Relaxed point defects in NaRhSi (P4/nmm)

Each is one defect in a periodic cell, named by the atoms that it adds and removes. Nearby atoms may have rearranged, and its site needn't be the most stable one. Unless it was free, the lattice is the bulk crystal's, which may come from another functional.

One Na vacancy (Na15Rh16Si16), relaxed in r2SCAN:
47
Lattice="0 -8.1339 6.8319 -8.1339 0 6.8319 -16.2679 -16.2679 13.6639" pbc="T T T"
Na -3.05 -3.05 4.439
Si -5.093 -5.093 5.626
Rh -5.086 -7.117 6.829
Rh -1.023 -7.117 6.807
Rh -7.117 -5.086 6.829
Rh -7.117 -1.023 6.807
Si -7.117 -7.117 8.028
Si -3.053 -7.117 8.029
Si -7.117 -3.053 8.029
Na -9.152 -9.152 9.212
Na -5.082 -9.152 9.212
Na -9.152 -5.082 9.212
Na -11.184 -11.184 11.271
Na -7.117 -11.2 11.279
Na -11.2 -7.117 11.279
Na -7.117 -7.117 11.271
Si -13.207 -13.207 12.45
Si -9.141 -13.227 12.458
Si -9.161 -9.161 12.45
Si -13.227 -9.141 12.458
Rh -13.211 -15.251 13.639
Rh -15.251 -13.211 13.639
Rh -9.148 -15.251 13.661
Rh -11.182 -13.214 13.665
Rh -13.214 -11.182 13.665
Rh -9.155 -11.186 13.665
Rh -11.186 -9.155 13.665
Rh -15.251 -9.148 13.661
Si -15.251 -15.251 14.795
Si -11.181 -15.251 14.861
Si -15.251 -11.181 14.861
Si -11.184 -11.184 14.879
Na -17.222 -17.222 16.086
Na -13.28 -17.222 16.086
Na -17.222 -13.28 16.086
Na -13.28 -13.28 16.086
Na -15.251 -19.302 18.111
Na -19.302 -15.251 18.111
Si -17.295 -21.341 19.282
Si -21.341 -17.295 19.282
Si -17.275 -17.275 19.29
Rh -19.32 -21.348 20.497
Rh -21.348 -19.32 20.497
Rh -17.289 -19.316 20.497
Rh -19.316 -17.289 20.497
Si -19.318 -19.318 21.711
Na -21.35 -21.35 22.876

One Rh vacancy (Na16Rh15Si16), relaxed in r2SCAN:
47
Lattice="0 -8.1339 6.8319 -8.1339 0 6.8319 -16.2679 -16.2679 13.6639" pbc="T T T"
Na -3.059 -3.038 4.453
Si -5.084 -5.073 5.63
Rh -5.084 -7.117 6.832
Rh -1.007 -7.117 6.811
Rh -7.118 -5.083 6.832
Rh -7.136 -1.035 6.832
Si -7.128 -7.117 8.034
Si -3.04 -7.117 8.034
Si -7.126 -3.063 8.064
Na -9.163 -9.142 9.211
Na -5.084 -9.122 9.229
Na -9.163 -5.092 9.211
Na -11.193 -11.196 11.285
Na -7.109 -11.172 11.285
Na -11.213 -7.117 11.267
Na -7.083 -7.117 11.323
Si -9.137 -13.209 12.432
Si -9.164 -9.16 12.432
Si -13.218 -9.161 12.462
Si -13.218 -13.303 12.621
Rh -9.16 -15.251 13.643
Rh -15.27 -13.199 13.664
Rh -11.165 -13.199 13.664
Rh -13.218 -11.194 13.684
Rh -9.151 -11.184 13.664
Rh -15.252 -9.152 13.664
Rh -11.183 -9.152 13.664
Si -15.166 -15.251 14.706
Si -11.27 -15.251 14.706
Si -15.26 -11.171 14.896
Si -11.175 -11.171 14.896
Na -17.272 -17.276 16.043
Na -13.218 -17.251 16.004
Na -13.218 -13.251 16.004
Na -17.272 -13.226 16.043
Na -15.243 -19.33 18.117
Na -15.222 -15.251 18.099
Na -19.352 -15.251 18.155
Si -17.298 -21.343 19.264
Si -17.271 -17.294 19.264
Si -21.352 -17.199 19.453
Rh -19.317 -21.351 20.496
Rh -21.352 -19.309 20.516
Rh -17.285 -19.318 20.496
Rh -19.299 -17.303 20.496
Si -19.309 -19.331 21.728
Na -21.352 -21.38 22.893

One Si vacancy (Na16Rh16Si15), relaxed in r2SCAN:
47
Lattice="0 -8.1339 6.8319 -8.1339 0 6.8319 -16.2679 -16.2679 13.6639" pbc="T T T"
Na -3.05 -3.05 4.463
Si -5.088 -5.088 5.661
Rh -1 -7.117 6.813
Rh -7.117 -1 6.813
Rh -5.071 -7.117 6.871
Rh -7.117 -5.071 6.871
Si -2.991 -7.117 8.03
Si -7.117 -2.991 8.03
Si -7.117 -7.117 8.061
Na -9.16 -9.16 9.224
Na -5.075 -9.16 9.224
Na -9.16 -5.075 9.224
Na -11.184 -11.184 11.295
Na -7.117 -11.166 11.313
Na -11.166 -7.117 11.313
Na -7.117 -7.117 11.285
Si -13.238 -13.238 12.481
Si -9.147 -13.222 12.493
Si -13.222 -9.147 12.493
Si -9.13 -9.13 12.481
Rh -13.235 -15.251 13.645
Rh -15.251 -13.235 13.645
Rh -9.163 -15.251 13.702
Rh -11.188 -13.215 13.675
Rh -13.215 -11.188 13.675
Rh -9.153 -11.18 13.675
Rh -15.251 -9.163 13.702
Rh -11.18 -9.153 13.675
Si -11.243 -15.251 14.862
Si -15.251 -11.243 14.862
Si -11.184 -11.184 14.871
Na -17.263 -17.263 16.017
Na -13.24 -17.263 16.017
Na -17.263 -13.24 16.017
Na -13.24 -13.24 16.017
Na -15.251 -19.336 18.145
Na -19.336 -15.251 18.145
Na -15.251 -15.251 18.244
Si -17.264 -21.372 19.313
Si -21.372 -17.264 19.313
Si -17.28 -17.28 19.325
Rh -19.314 -21.349 20.507
Rh -21.349 -19.314 20.507
Rh -17.287 -19.322 20.507
Rh -19.322 -17.287 20.507
Si -19.318 -19.318 21.703
Na -21.343 -21.343 22.888
